Relaxed structures: Zn0.1875Cd0.8125Se/Cd0.5Mg0.5S0.5Se0.5 on Zn0.375Cd0.625Se(001)

Each layer is strained to the substrate's lattice, and an alloy is one quasirandom cell.

Bulk Zn0.1875Cd0.8125Se, strained in its (001) plane (Zn0.1875Cd0.8125Se), relaxed in r2SCAN+rVV10:
{"group": "Pmm2", "cell": {"a": 8.4, "b": 8.4, "c": 12.3}, "sites": [["Cd", "1b", 0, 0.5, 0.062], ["Cd", "1c", 0.5, 0, 0.0627], ["Cd", "1c", 0.5, 0, 0.563], ["Cd", "1d", 0.5, 0.5, 0.062], ["Cd", "1d", 0.5, 0.5, 0.563], ["Cd", "4i", 0.2405, 0.2462, 0.3153], ["Cd", "4i", 0.2424, 0.2481, 0.8098], ["Se", "2e", 0.2357, 0, 0.1813], ["Se", "2e", 0.2366, 0, 0.679], ["Se", "2f", 0.2359, 0.5, 0.6812], ["Se", "2f", 0.2491, 0.5, 0.1903], ["Se", "2g", 0, 0.2365, 0.9457], ["Se", "2g", 0, 0.2498, 0.4544], ["Se", "2h", 0.5, 0.249, 0.4348], ["Se", "2h", 0.5, 0.25, 0.9322], ["Zn", "1a", 0, 0, 0.0631], ["Zn", "1a", 0, 0, 0.5626], ["Zn", "1b", 0, 0.5, 0.5632]]}

Bulk Cd0.5Mg0.5S0.5Se0.5, strained in its (001) plane (8 Cd, 8 Mg, 8 S and 8 Se atoms), relaxed in r2SCAN+rVV10:
32
Lattice="8.4004 0 0 0 8.4004 0 0 0 11.6055" pbc="T T T"
Mg 4.133 4.189 0.616
Mg 4.218 0.017 0.69
Mg 0.042 4.244 0.698
Cd 8.389 8.364 0.765
S 2.115 4.219 2.005
S 6.219 0.036 2.122
Se 6.267 4.155 2.063
S 2.185 8.385 2.065
Mg 6.293 2.04 3.516
Cd 2.137 2.118 3.467
Cd 2.175 6.284 3.51
Cd 6.222 6.334 3.57
Se 4.25 2.147 5.05
Se 8.379 2.078 4.986
Se 0.019 6.319 5.034
S 4.176 6.271 5.086
Mg 4.22 4.276 6.49
Cd 4.154 8.361 6.541
Cd 0.05 0.016 6.633
Cd 8.384 4.183 6.583
Se 2.185 4.162 8.036
S 2.13 0.03 8.09
Se 6.216 4.226 8.091
Se 6.274 8.379 8.13
Mg 2.17 2.038 9.479
Mg 6.195 2.108 9.534
Cd 2.126 6.339 9.545
Mg 6.294 6.294 9.608
Se 0.004 2.133 10.851
S 4.166 2.079 10.923
S 8.369 6.261 10.924
S 4.25 6.323 10.986

A superlattice of the two layers (32 Cd, 12 Mg, 12 S, 36 Se and 4 Zn atoms), relaxed in r2SCAN:
96
Lattice="8.4004 0 0 0 8.4004 0 0 0 35.8623" pbc="T T T"
Zn 0.003 0.002 0.749
Cd 8.394 4.186 0.702
Cd 4.203 4.238 0.754
Cd 4.19 8.366 0.768
Se 1.969 0 2.213
Se 6.426 8.394 2.205
Se 2.076 4.201 2.303
Se 6.323 4.206 2.314
Cd 6.38 2.069 3.846
Cd 2.02 2.075 3.851
Cd 2.012 6.326 3.852
Cd 6.39 6.331 3.859
Se 4.201 2.093 5.319
Se 4.199 6.309 5.317
Se 8.399 2.099 5.56
Se 0.002 6.302 5.572
Zn 0.001 0.003 6.894
Cd 4.2 0 6.897
Zn 0.001 4.198 6.903
Cd 4.201 4.201 6.897
Se 1.985 0.002 8.326
Se 6.416 0.001 8.325
Se 1.981 4.2 8.353
Se 6.42 4.201 8.351
Cd 2.026 2.085 9.935
Cd 6.376 2.086 9.933
Cd 2.026 6.317 9.934
Cd 6.375 6.316 9.932
Se 4.202 2.1 11.418
Se 4.202 6.302 11.419
Se 0 1.991 11.625
Se -0.001 6.411 11.624
Cd 4.206 0.002 13.016
Cd 4.199 4.201 13.005
Zn 8.398 0 13.068
Cd 0.002 4.202 13.069
Se 2.005 -0.001 14.491
Se 6.399 0.004 14.506
Se 2.124 4.202 14.618
Se 6.277 4.199 14.613
Cd 2.089 2.057 16.142
Cd 2.1 6.345 16.146
Cd 6.301 6.333 16.147
Cd 6.313 2.07 16.157
Se 4.194 2.064 17.734
Se 0.001 6.267 17.739
Se 4.2 6.338 17.746
Se 0.009 2.137 17.753
Mg 4.148 4.197 19.146
Mg 4.208 0.006 19.241
Mg 0.051 4.211 19.238
Cd 8.388 8.394 19.295
S 2.127 4.213 20.533
Se 6.272 4.154 20.592
S 2.182 8.389 20.609
S 6.214 0.038 20.654
Mg 6.276 2.04 22.042
Cd 2.135 2.12 22.008
Cd 2.172 6.28 22.041
Cd 6.227 6.334 22.101
Se 8.363 2.077 23.504
Se 4.25 2.145 23.581
Se 0.02 6.321 23.565
S 4.178 6.267 23.612
Mg 4.213 4.271 25.005
Cd 8.377 4.178 25.102
Cd 4.161 8.358 25.07
Cd 0.045 0.023 25.161
Se 2.184 4.154 26.542
S 2.132 0.036 26.612
Se 6.205 4.225 26.6
Se 6.274 8.381 26.665
Mg 2.192 2.044 27.993
Cd 2.129 6.329 28.047
Mg 6.204 2.122 28.052
Mg 6.283 6.28 28.118
Se 0.019 2.158 29.344
S 4.178 2.092 29.437
S 8.363 6.251 29.411
S 4.248 6.304 29.496
Mg 4.211 0.01 30.774
Mg 4.146 4.188 30.759
Mg 0.059 4.257 30.809
Cd 8.38 8.37 30.828
S 2.112 4.222 32.132
S 2.174 8.381 32.124
S 6.216 0.041 32.185
Se 6.296 4.154 32.178
Mg 6.312 2.022 33.599
Cd 2.092 2.089 33.555
Cd 2.16 6.312 33.611
Cd 6.237 6.352 33.654
Se 8.365 1.967 35.122
Se 4.243 2.097 35.077
S 4.184 6.305 35.141
Se 0.012 6.424 35.156
